Relaxed structures: P4/mmm TiAl(001) on Fm-3m HgF2(111)

5 cells of TiAl(001) on 3 of HgF2(111), with [110] along [10-1]; the film is strained by +2.6% and −1.3% in the plane and −0.6% along its normal. The learned potential PET-MAD placed the film on the substrate, for up to three pairs of terminations. DFT then relaxed up to 6 Å on each side of the interface, with the rest of the substrate held and the rest of the film rigid, and the same atoms of each slab alone.

The interface (15 Al, 42 F, 21 Hg and 15 Ti atoms), relaxed in r2SCAN+rVV10:
93
Lattice="3.9174 0 0 -1.9587 10.1776 0 0 0 46.08" pbc="T T F"
F -0.002 2.269 6.781
F 1.957 5.662 6.781
F -0.002 9.054 6.781
Hg 3.915 0.006 7.539
Hg 1.956 3.399 7.539
Hg -0.002 6.792 7.539
F 1.956 1.136 8.34
F -0.003 4.528 8.34
F 1.956 7.921 8.34
F 3.914 0 9.979
F 1.955 3.393 9.979
F -0.004 6.785 9.979
Hg 1.958 1.13 10.749
Hg 0 4.522 10.749
Hg 1.958 7.915 10.749
F 0 2.262 11.553
F 1.959 5.654 11.553
F 0 9.047 11.553
F 1.959 1.131 13.152
F 0 4.523 13.152
F 1.959 7.916 13.152
Hg 0 2.262 13.952
Hg 1.959 5.654 13.952
Hg 0 9.047 13.952
F 0 0 14.751
F 1.959 3.393 14.751
F 0 6.785 14.751
F 0 2.262 16.351
F 1.959 5.654 16.351
F 0 9.047 16.351
Hg 0 0 17.15
Hg 1.959 3.393 17.15
Hg 0 6.785 17.15
F 1.959 1.131 17.95
F 0 4.523 17.95
F 1.959 7.916 17.95
F 0 0 19.549
F 1.959 3.393 19.549
F 0 6.785 19.549
Hg 1.959 1.131 20.349
Hg 0 4.523 20.349
Hg 1.959 7.916 20.349
F 0 2.262 21.148
F 1.959 5.654 21.148
F 0 9.047 21.148
F 0.002 4.428 22.699
F 1.961 1.142 22.824
F 1.957 8 22.775
Hg 1.958 5.573 23.458
Hg -0.001 9.091 23.53
Hg 0.001 2.276 23.602
F -0.002 6.712 23.985
F 1.96 3.473 24.408
F -0.001 0.041 24.583
F 0.006 8.819 25.86
F 0.005 2.362 26.001
Hg 0.007 6.011 26.221
Hg 1.965 9.722 26.897
Hg 1.964 1.865 27.099
F 1.969 4.281 27.376
F 1.967 6.553 28.284
F 0.01 8.109 28.441
F 0.008 3.934 28.572
Ti 0.01 6.109 29.081
Ti 1.967 3.93 29.229
Ti 0.005 1.871 29.285
Ti 0.007 10.13 29.259
Ti 1.968 8.179 29.429
Al 1.966 1.966 31.312
Al 1.969 5.973 31.288
Al 1.966 10.119 31.341
Al 0.007 4 31.395
Al 0.01 8.022 31.399
Ti 0.008 1.939 33.412
Ti 1.967 3.982 33.41
Ti 0.01 6.008 33.444
Ti 1.968 8.051 33.388
Ti 0.009 10.105 33.433
Al 1.967 1.944 35.425
Al 0.008 3.979 35.425
Al 1.967 6.014 35.425
Al 0.008 8.05 35.425
Al 1.967 10.086 35.425
Ti 0.01 1.943 37.447
Ti 1.968 3.979 37.447
Ti 0.01 6.014 37.447
Ti 1.968 8.05 37.447
Ti 0.01 10.085 37.447
Al 1.968 1.945 39.344
Al 0.009 3.98 39.344
Al 1.968 6.016 39.344
Al 0.009 8.051 39.344
Al 1.968 10.087 39.344

The strained slab of P4/mmm TiAl(001) alone (15 Al and 15 Ti atoms), relaxed in r2SCAN+rVV10:
30
Lattice="3.9174 0 0 -1.9587 10.1776 0 0 0 23.04" pbc="T T F"
Ti 0.009 1.899 6.56
Ti 1.969 3.935 6.559
Ti 0.011 5.97 6.559
Ti 1.969 8.006 6.56
Ti 0.01 10.042 6.56
Al 1.968 1.9 8.477
Al 0.01 3.935 8.477
Al 1.969 5.971 8.476
Al 0.01 8.006 8.476
Al 1.969 10.042 8.477
Ti 0.01 1.899 10.504
Ti 1.969 3.935 10.504
Ti 0.01 5.97 10.504
Ti 1.969 8.005 10.504
Ti 0.01 10.041 10.504
Al 1.969 1.899 12.514
Al 0.01 3.935 12.514
Al 1.969 5.97 12.514
Al 0.01 8.006 12.514
Al 1.969 10.041 12.514
Ti 0.011 1.899 14.536
Ti 1.97 3.935 14.536
Ti 0.011 5.97 14.536
Ti 1.97 8.006 14.536
Ti 0.011 10.041 14.536
Al 1.969 1.901 16.432
Al 0.011 3.936 16.432
Al 1.969 5.972 16.432
Al 0.011 8.007 16.432
Al 1.969 10.043 16.432
